Relaxed structures: Fm-3m Au(100) on P21/c HfO2(11-1)

10 cells of Au(100) on 2 of HfO2(11-1), with [03-1] along [101]; the film is strained by +3.4% and −0.2% in the plane and −2.9% along its normal. The learned potential PET-MAD placed the film on the substrate, for up to three pairs of terminations. DFT then relaxed up to 6 Å on each side of the interface, with the rest of the substrate held and the rest of the film rigid, and the same atoms of each slab alone.

The interface (Au60Hf48O96), relaxed in r2SCAN+rVV10:
204
Lattice="6.7011 0 0 -0.268 13.0119 0 0 0 43.2" pbc="T T F"
O 4.355 2.137 6.541
O 0.871 8.643 6.541
O 1.393 1.304 6.987
O 4.61 7.81 6.987
O 6.086 4.485 7.087
O 2.601 10.991 7.087
Hf 6.097 2.254 7.437
Hf 2.613 8.76 7.437
O 5.948 0.157 7.491
O 2.463 6.662 7.491
O 3.078 4.288 7.649
O 6.294 10.794 7.649
Hf 4.458 5.872 7.711
Hf 0.974 12.378 7.711
Hf 2.988 2.244 7.972
Hf 1.156 5.16 7.997
Hf 6.205 8.75 7.972
Hf 4.373 11.666 7.997
O 3.2 0.106 8.495
O 6.416 6.612 8.495
O 1.008 3.191 8.7
O 4.224 9.697 8.7
O 4.912 2.402 9.031
O 1.428 8.909 9.031
O 4.22 6.134 9.672
O 0.735 12.64 9.672
O 1.455 5.437 10.055
O 4.672 11.943 10.055
O 2.738 2.02 10.272
O 5.955 8.526 10.272
Hf 6.169 6.36 10.596
Hf 2.684 12.866 10.596
Hf 1.229 3.392 10.835
O 5.993 4.32 10.751
Hf 4.445 9.898 10.835
O 2.509 10.826 10.751
Hf 4.686 2.76 11.025
Hf 1.202 9.266 11.025
O 6.627 1.845 11.138
O 3.143 8.351 11.138
Hf 2.943 6.339 11.302
Hf 6.16 12.845 11.302
O 3.189 4.167 11.6
O 6.406 10.673 11.6
O 4.451 0.744 11.809
O 0.967 7.249 11.809
O 4.879 6.458 12.18
O 1.394 12.964 12.18
O 1.018 3.814 12.849
O 4.235 10.32 12.849
O 4.93 3.023 13.219
O 1.446 9.529 13.219
O 2.709 6.116 13.428
O 5.926 12.622 13.428
Hf 2.956 3.932 13.738
Hf 6.173 10.438 13.738
O 2.761 1.908 13.878
O 5.977 8.414 13.878
Hf 4.698 1.02 13.998
Hf 1.214 7.525 13.998
Hf 1.467 0.35 14.169
Hf 4.683 6.856 14.169
O -0.08 5.967 14.289
O 3.136 12.473 14.289
Hf 6.426 3.943 14.429
Hf 2.941 10.449 14.429
O -0.029 1.759 14.739
O 3.188 8.265 14.739
O 4.452 4.853 14.947
O 0.967 11.358 14.947
O 1.662 4.062 15.318
O 4.879 10.568 15.318
O 4.503 1.417 15.987
O 1.018 7.923 15.987
O 1.714 0.626 16.358
O 4.93 7.132 16.358
O 6.194 3.72 16.566
O 2.709 10.225 16.566
Hf 6.441 1.535 16.876
Hf 2.956 8.041 16.876
O 2.761 6.017 17.016
O 5.977 12.523 17.016
Hf 4.698 5.129 17.136
Hf 1.214 11.635 17.136
Hf 1.467 4.459 17.307
Hf 4.683 10.965 17.307
O 3.404 3.57 17.427
O -0.08 10.076 17.427
Hf 3.209 1.546 17.567
Hf 6.426 8.052 17.567
O -0.029 5.868 17.877
O 3.188 12.374 17.877
O 1.235 2.456 18.086
O 4.452 8.962 18.086
O 5.147 1.665 18.456
O 1.662 8.171 18.456
O 4.503 5.526 19.125
O 1.018 12.032 19.125
O 1.702 4.748 19.502
O 4.919 11.253 19.503
O 2.976 1.316 19.708
O 6.194 7.821 19.71
Hf 6.433 5.648 20.014
Hf 2.946 12.153 20.016
O 6.23 3.632 20.153
O 2.748 10.137 20.155
Hf 1.471 2.728 20.274
Hf 4.689 9.234 20.279
O 0.175 1.168 20.547
Hf 4.943 2.075 20.457
O 3.389 7.67 20.54
Hf 1.46 8.583 20.457
Hf 3.21 5.647 20.707
Hf 6.425 12.153 20.709
O 3.436 3.462 21.014
O -0.046 9.973 21.015
O 4.711 0.051 21.263
O 1.229 6.551 21.267
O 5.153 5.841 21.623
O 1.662 12.34 21.617
O 1.248 3.121 22.257
O 4.472 9.594 22.26
O 5.18 2.297 22.602
O 1.696 8.798 22.598
O 2.967 5.38 22.808
O 6.177 11.9 22.813
Hf 3.211 3.229 23.203
Hf 6.427 9.734 23.208
Hf 1.527 6.815 23.347
Hf 4.998 0.312 23.355
O 3.07 1.198 23.488
O 6.302 7.699 23.524
Hf 4.931 6.136 23.606
Hf 1.445 12.636 23.603
O 3.431 11.803 23.733
O 0.222 5.307 23.772
Hf 0.036 3.228 23.867
Hf 3.236 9.733 23.875
O 0.163 1.048 24.105
O 3.379 7.535 24.089
O 4.771 4.154 24.236
O 1.276 10.664 24.224
O 1.885 3.361 24.718
O 5.095 9.854 24.707
Au 4.013 0.212 26.523
Au 6.568 1.467 26.646
Au 1.343 5.49 26.625
Au 3.991 6.67 26.637
Au -0.071 7.915 26.641
Au 2.702 2.697 26.683
Au 5.405 4.109 26.671
Au 2.453 9.261 26.714
Au 5.211 10.788 26.679
Au 1.175 11.999 26.665
Au 1.99 0.85 28.65
Au 4.632 2.143 28.619
Au 0.628 3.438 28.593
Au 3.265 4.732 28.609
Au 5.93 6.042 28.641
Au 4.571 8.674 28.583
Au 0.461 9.953 28.628
Au 3.146 11.25 28.628
Au 1.912 7.325 28.676
Au 5.775 12.548 28.661
Au 4.018 0.194 30.634
Au 6.65 1.492 30.618
Au 2.619 2.795 30.618
Au 5.28 4.093 30.628
Au 1.231 5.373 30.628
Au 3.904 6.695 30.623
Au -0.154 7.99 30.626
Au 2.498 9.291 30.615
Au 5.143 10.589 30.641
Au 1.118 11.896 30.629
Au 1.994 0.835 32.616
Au 4.648 2.136 32.616
Au 0.601 3.438 32.616
Au 3.254 4.739 32.616
Au 5.908 6.04 32.616
Au 1.861 7.341 32.616
Au 4.514 8.642 32.616
Au 0.467 9.944 32.616
Au 3.12 11.245 32.616
Au 5.774 12.546 32.616
Au 4.014 0.179 34.632
Au 6.668 1.481 34.632
Au 2.62 2.782 34.632
Au 5.274 4.083 34.632
Au 1.227 5.384 34.632
Au 3.88 6.685 34.632
Au 6.534 7.987 34.632
Au 2.486 9.288 34.632
Au 5.14 10.589 34.632
Au 1.093 11.89 34.632
Au 1.991 0.831 36.608
Au 4.644 2.132 36.608
Au 0.597 3.433 36.608
Au 3.251 4.734 36.608
Au 5.904 6.035 36.608
Au 1.857 7.337 36.608
Au 4.511 8.638 36.608
Au 0.463 9.939 36.608
Au 3.117 11.24 36.608
Au 5.77 12.541 36.608

The strained slab of Fm-3m Au(100) alone (Au60), relaxed in r2SCAN+rVV10:
60
Lattice="6.7011 0 0 -0.268 13.0119 0 0 0 23.04" pbc="T T F"
Au 4.016 0.173 6.561
Au -0.03 1.472 6.561
Au 2.623 2.774 6.561
Au 5.277 4.074 6.562
Au 1.229 5.374 6.561
Au 3.883 6.676 6.562
Au -0.164 7.977 6.562
Au 2.488 9.28 6.561
Au 5.141 10.583 6.561
Au 1.092 11.882 6.561
Au 1.992 0.822 8.524
Au 4.646 2.123 8.525
Au 0.598 3.424 8.524
Au 3.252 4.725 8.525
Au 5.906 6.027 8.524
Au 1.859 7.327 8.523
Au 4.511 8.629 8.522
Au 0.463 9.93 8.523
Au 3.116 11.232 8.523
Au 5.77 12.534 8.525
Au 4.013 0.171 10.526
Au 6.668 1.473 10.527
Au 2.62 2.774 10.526
Au 5.274 4.076 10.526
Au 1.227 5.377 10.526
Au 3.88 6.678 10.526
Au 6.534 7.979 10.526
Au 2.486 9.28 10.526
Au 5.139 10.581 10.526
Au 1.091 11.882 10.526
Au 1.989 0.822 12.522
Au 4.643 2.123 12.522
Au 0.596 3.424 12.522
Au 3.249 4.726 12.522
Au 5.903 6.027 12.522
Au 1.855 7.328 12.522
Au 4.509 8.629 12.522
Au 0.462 9.93 12.522
Au 3.115 11.232 12.522
Au 5.769 12.533 12.522
Au 4.009 0.166 14.538
Au 6.663 1.467 14.538
Au 2.615 2.768 14.538
Au 5.269 4.07 14.538
Au 1.222 5.371 14.538
Au 3.875 6.672 14.538
Au 6.529 7.973 14.538
Au 2.481 9.274 14.538
Au 5.135 10.576 14.538
Au 1.087 11.877 14.538
Au 1.986 0.818 16.514
Au 4.639 2.119 16.514
Au 0.592 3.42 16.514
Au 3.246 4.721 16.514
Au 5.899 6.022 16.514
Au 1.852 7.323 16.514
Au 4.505 8.625 16.514
Au 0.458 9.926 16.514
Au 3.112 11.227 16.514
Au 5.765 12.528 16.514
